Relaxed structures: P4/nmm BaHCl(001) on P4/nmm BaHBr(001)

5 cells of BaHCl(001) on 5 of BaHBr(001), with [1-20] along [120]; the film is strained by +3.4% and +3.4% in the plane and −3.8% along its normal. The learned potential PET-MAD placed the film on the substrate, for up to three pairs of terminations. DFT then relaxed up to 6 Å on each side of the interface, with the rest of the substrate held and the rest of the film rigid, and the same atoms of each slab alone.

The interface (60 Ba, 30 Br, 30 Cl and 60 H atoms), relaxed in r2SCAN+rVV10:
180
Lattice="4.5178 9.0355 0 -9.0355 4.5178 0 0 0 56" pbc="T T F"
Br -6.778 4.52 7.476
Br -2.26 4.52 7.476
Br 2.258 4.52 7.476
Br -2.26 9.038 7.476
Br 2.258 9.038 7.476
Ba -4.517 2.261 8.649
Ba 0 2.261 8.649
Ba -4.517 6.779 8.649
Ba 0 6.779 8.649
Ba -4.517 11.296 8.649
H 0 0 10.06
H -2.264 2.257 10.061
H -4.518 4.518 10.06
H 0 4.518 10.06
H -6.782 6.775 10.061
H -2.264 6.775 10.061
H 2.254 6.775 10.061
H -4.518 9.035 10.06
H 0 9.035 10.06
H -2.264 11.293 10.061
Ba -6.781 4.521 11.478
Ba -2.264 4.521 11.478
Ba 2.254 4.521 11.478
Ba -2.264 9.038 11.478
Ba 2.254 9.038 11.478
Br -4.518 2.259 12.564
Br 0 2.259 12.564
Br -4.518 6.777 12.564
Br 0 6.777 12.564
Br -4.518 11.294 12.564
Br -6.777 4.518 14.854
Br -2.259 4.518 14.854
Br 2.259 4.518 14.854
Br -2.259 9.036 14.854
Br 2.259 9.036 14.854
Ba -4.518 2.259 15.951
Ba 0 2.259 15.951
Ba -4.518 6.777 15.951
Ba 0 6.777 15.951
Ba -4.518 11.294 15.951
H 0 0 17.378
H -2.259 2.259 17.378
H -4.518 4.518 17.378
H 0 4.518 17.378
H -6.777 6.777 17.378
H -2.259 6.777 17.378
H 2.259 6.777 17.378
H -4.518 9.036 17.378
H 0 9.036 17.378
H -2.259 11.294 17.378
Ba -6.777 4.518 18.806
Ba -2.259 4.518 18.806
Ba 2.259 4.518 18.806
Ba -2.259 9.036 18.806
Ba 2.259 9.036 18.806
Br -4.518 2.259 19.902
Br 0 2.259 19.902
Br -4.518 6.777 19.902
Br 0 6.777 19.902
Br -4.518 11.294 19.902
Br -6.777 4.518 22.193
Br -2.259 4.518 22.193
Br 2.259 4.518 22.193
Br -2.259 9.036 22.193
Br 2.259 9.036 22.193
Ba -4.517 6.776 23.224
Ba -0.016 2.257 23.286
Ba 0.01 6.784 23.295
Ba -4.52 11.308 23.279
Ba 0.005 11.283 23.304
H -2.264 2.274 24.688
H -9.022 4.534 24.696
H 0.003 4.519 24.687
H -4.521 4.557 24.703
H -6.751 6.781 24.708
H -2.296 6.782 24.707
H 2.288 6.764 24.694
H -4.52 9.009 24.711
H -0.015 9.017 24.687
H -2.273 11.296 24.688
Ba -6.767 4.531 26.082
Ba -2.267 4.538 26.094
Ba -6.769 9.025 26.072
Ba -2.278 9.031 26.088
Ba 2.266 9.033 26.182
Br 0.067 6.772 27.135
Br -0.017 11.226 27.099
Br -0.091 2.307 27.175
Br -4.477 11.377 27.206
Br -4.525 6.747 27.426
Cl 2.282 8.858 29.733
Cl -4.978 3.452 30.241
Cl -1.389 5.967 30.161
Cl -7.529 7.022 30.218
Cl -3.924 9.607 30.155
Ba -1.744 2.9 30.969
Ba 1.856 5.625 30.991
Ba -4.456 6.531 31.011
Ba -0.837 9.244 30.981
Ba -3.565 12.843 30.974
H -5.398 11.534 32.348
H -0.434 1.07 32.361
H 0.061 4.272 32.399
H -3.092 4.686 32.437
H -6.31 5.166 32.44
H 0.543 7.454 32.352
H -2.609 7.886 32.425
H -5.814 8.384 32.429
H 0.988 10.553 32.366
H -2.21 11.04 32.4
Ba -4.917 3.368 33.761
Ba -1.301 6.066 33.773
Ba -7.623 6.981 33.764
Ba 2.315 8.79 33.83
Ba -4 9.69 33.774
Cl -1.75 2.913 34.737
Cl 1.864 5.624 34.737
Cl -4.461 6.527 34.737
Cl -0.847 9.238 34.737
Cl -3.557 12.852 34.737
Cl -4.911 3.364 36.941
Cl -1.297 6.075 36.941
Cl -7.622 6.978 36.941
Cl 2.317 8.786 36.941
Cl -4.007 9.689 36.941
Ba -1.751 2.913 37.879
Ba 1.863 5.624 37.879
Ba -4.462 6.527 37.879
Ba -0.847 9.238 37.879
Ba -3.558 12.852 37.879
H -0.396 1.107 39.296
H 0.057 4.27 39.296
H -3.107 4.721 39.296
H -6.268 5.173 39.296
H 0.508 7.432 39.296
H -2.654 7.884 39.296
H -5.817 8.336 39.296
H 0.961 10.595 39.296
H -2.203 11.046 39.296
H -5.364 11.498 39.296
Ba -4.913 3.366 40.713
Ba -1.299 6.077 40.713
Ba -7.624 6.98 40.713
Ba 2.315 8.787 40.713
Ba -4.01 9.691 40.713
Cl -1.75 2.913 41.651
Cl 1.864 5.624 41.651
Cl -4.461 6.527 41.651
Cl -0.847 9.238 41.651
Cl -3.557 12.852 41.651
Cl -4.911 3.364 43.855
Cl -1.297 6.075 43.855
Cl -7.622 6.978 43.855
Cl 2.317 8.786 43.855
Cl -4.007 9.689 43.855
Ba -1.759 2.914 44.787
Ba 1.856 5.625 44.787
Ba -4.469 6.529 44.787
Ba -0.855 9.239 44.787
Ba -3.566 12.853 44.787
H -0.403 1.103 46.182
H 0.049 4.268 46.183
H -3.113 4.717 46.182
H -6.276 5.171 46.183
H 0.501 7.428 46.182
H -2.662 7.882 46.183
H -5.824 8.332 46.182
H 0.952 10.593 46.183
H -2.21 11.042 46.182
H -5.373 11.496 46.183
Ba -4.918 3.366 47.593
Ba -1.304 6.077 47.593
Ba -7.629 6.98 47.593
Ba 2.31 8.787 47.593
Ba -4.015 9.691 47.593
Cl -1.755 2.914 48.552
Cl 1.859 5.624 48.552
Cl -4.466 6.528 48.552
Cl -0.852 9.239 48.552
Cl -3.563 12.853 48.552

The strained slab of P4/nmm BaHCl(001) alone (30 Ba, 30 Cl and 30 H atoms), relaxed in r2SCAN+rVV10:
90
Lattice="4.5178 9.0355 0 -9.0355 4.5178 0 0 0 32" pbc="T T F"
Cl -4.916 3.373 6.751
Cl -1.301 6.076 6.754
Cl -7.62 6.988 6.754
Cl 2.315 8.792 6.758
Cl -4.004 9.696 6.751
Ba -1.753 2.925 7.708
Ba 1.864 5.631 7.708
Ba -4.463 6.536 7.71
Ba -0.851 9.248 7.708
Ba -3.557 12.863 7.708
H -0.397 1.114 9.113
H 0.054 4.272 9.113
H -3.11 4.725 9.113
H -6.271 5.175 9.112
H 0.503 7.436 9.114
H -2.657 7.887 9.112
H -5.819 8.342 9.112
H 0.955 10.599 9.113
H -2.205 11.051 9.112
H -5.366 11.498 9.113
Ba -4.915 3.372 10.502
Ba -1.3 6.082 10.502
Ba -7.624 6.987 10.501
Ba 2.313 8.794 10.5
Ba -4.01 9.697 10.503
Cl -1.753 2.916 11.434
Cl 1.862 5.627 11.434
Cl -4.463 6.53 11.434
Cl -0.849 9.241 11.434
Cl -3.56 12.855 11.434
Cl -4.914 3.367 13.637
Cl -1.299 6.077 13.637
Cl -7.624 6.981 13.637
Cl 2.315 8.788 13.637
Cl -4.01 9.692 13.637
Ba -1.753 2.916 14.576
Ba 1.861 5.626 14.576
Ba -4.464 6.53 14.576
Ba -0.85 9.241 14.576
Ba -3.56 12.855 14.576
H -0.399 1.11 15.992
H 0.054 4.272 15.992
H -3.109 4.724 15.992
H -6.27 5.176 15.992
H 0.505 7.435 15.992
H -2.656 7.887 15.992
H -5.82 8.338 15.992
H 0.958 10.597 15.992
H -2.206 11.049 15.992
H -5.367 11.501 15.992
Ba -4.916 3.369 17.41
Ba -1.301 6.08 17.41
Ba -7.626 6.983 17.41
Ba 2.313 8.79 17.41
Ba -4.012 9.694 17.41
Cl -1.753 2.916 18.348
Cl 1.862 5.627 18.348
Cl -4.463 6.53 18.348
Cl -0.849 9.241 18.348
Cl -3.56 12.855 18.348
Cl -4.914 3.367 20.551
Cl -1.299 6.077 20.551
Cl -7.624 6.981 20.551
Cl 2.315 8.788 20.551
Cl -4.01 9.692 20.551
Ba -1.761 2.917 21.483
Ba 1.853 5.628 21.483
Ba -4.472 6.531 21.483
Ba -0.858 9.242 21.483
Ba -3.568 12.856 21.483
H -0.405 1.106 22.879
H 0.046 4.271 22.88
H -3.116 4.72 22.879
H -6.279 5.174 22.88
H 0.499 7.431 22.879
H -2.665 7.885 22.88
H -5.826 8.334 22.879
H 0.95 10.595 22.88
H -2.212 11.045 22.879
H -5.375 11.499 22.88
Ba -4.921 3.369 24.29
Ba -1.307 6.079 24.29
Ba -7.631 6.983 24.29
Ba 2.308 8.79 24.29
Ba -4.017 9.694 24.29
Cl -1.758 2.917 25.249
Cl 1.856 5.627 25.249
Cl -4.469 6.531 25.249
Cl -0.854 9.241 25.249
Cl -3.565 12.856 25.249
